Relaxed structures from a DFT study of the aqueous cleavage of the B-O bond of [B(OH)3-OH]⁻ by HF; 3 further explicit waters

They can include metastable forms and fragments. Learned potentials proposed many of the starting structures.

The reactants' complex (1 B, 1 F, 11 H and 7 O atoms, charge -1, singlet), relaxed in B3LYP-D4 in a continuum of water:
20
pbc="F F F"
O -1.075 1.916 0.501
B -0.906 1.437 -0.83
O -1.34 2.354 -1.848
O -1.472 0.118 -1.039
O 0.723 1.313 -1.04
F 1.988 0.068 0.627
O 1.588 -2.464 0.071
O -0.049 0.003 2.346
O -1.123 -2.014 0.668
H -0.782 1.271 1.179
H -0.987 3.242 -1.698
H -1.435 -0.152 -1.967
H 0.959 0.962 -1.914
H 1.263 0.763 -0.324
H 1.812 -1.521 0.296
H 2.067 -3.001 0.719
H -0.524 -0.756 1.943
H 0.784 0.039 1.815
H -0.206 -2.303 0.46
H -1.284 -1.275 0.033

The products' complex (1 B, 1 F, 11 H and 7 O atoms, charge -1, singlet), relaxed in B3LYP-D4 in a continuum of water:
20
pbc="F F F"
O 0.984 -0.188 -2.126
B -0.284 0.355 -1.635
O -0.038 1.53 -0.8
O -0.991 -0.67 -0.867
O -2.557 0.046 1.215
F -1.103 0.745 -2.777
O -0.443 0.078 3.083
O 1.578 0.848 1.319
O 2.551 -1.304 -0.212
H 1.472 0.467 -2.645
H -0.869 1.916 -0.487
H -1.275 -1.406 -1.426
H -2.037 -0.247 0.42
H -3.199 -0.662 1.372
H -1.217 0.05 2.478
H 0.307 0.329 2.494
H 0.994 1.161 0.584
H 1.997 0.047 0.932
H 2.147 -2.154 0.02
H 1.983 -0.942 -0.943

An intermediate (1 B, 1 F, 11 H and 7 O atoms, charge -1, singlet), relaxed in B3LYP-D4 in a continuum of water:
20
pbc="F F F"
O -0.794 -1.689 -0.021
B -0.777 -1.634 -1.394
O -1.893 -2.163 -2.017
O 0.227 -1.106 -2.15
O -1.566 1.016 0.887
F 2.001 0.305 -0.973
O 1.491 -0.988 1.218
O 0.336 2.261 -0.651
O 0.186 0.752 2.997
H 0.065 -1.455 0.428
H -1.857 -2.068 -2.98
H 0.943 -0.599 -1.661
H -0.935 1.486 0.286
H -1.512 0.085 0.598
H 1.783 -0.437 0.442
H 1.147 -0.349 1.882
H 1.006 1.534 -0.805
H 0.031 2.515 -1.535
H -0.499 0.927 2.304
H 0.617 1.607 3.146
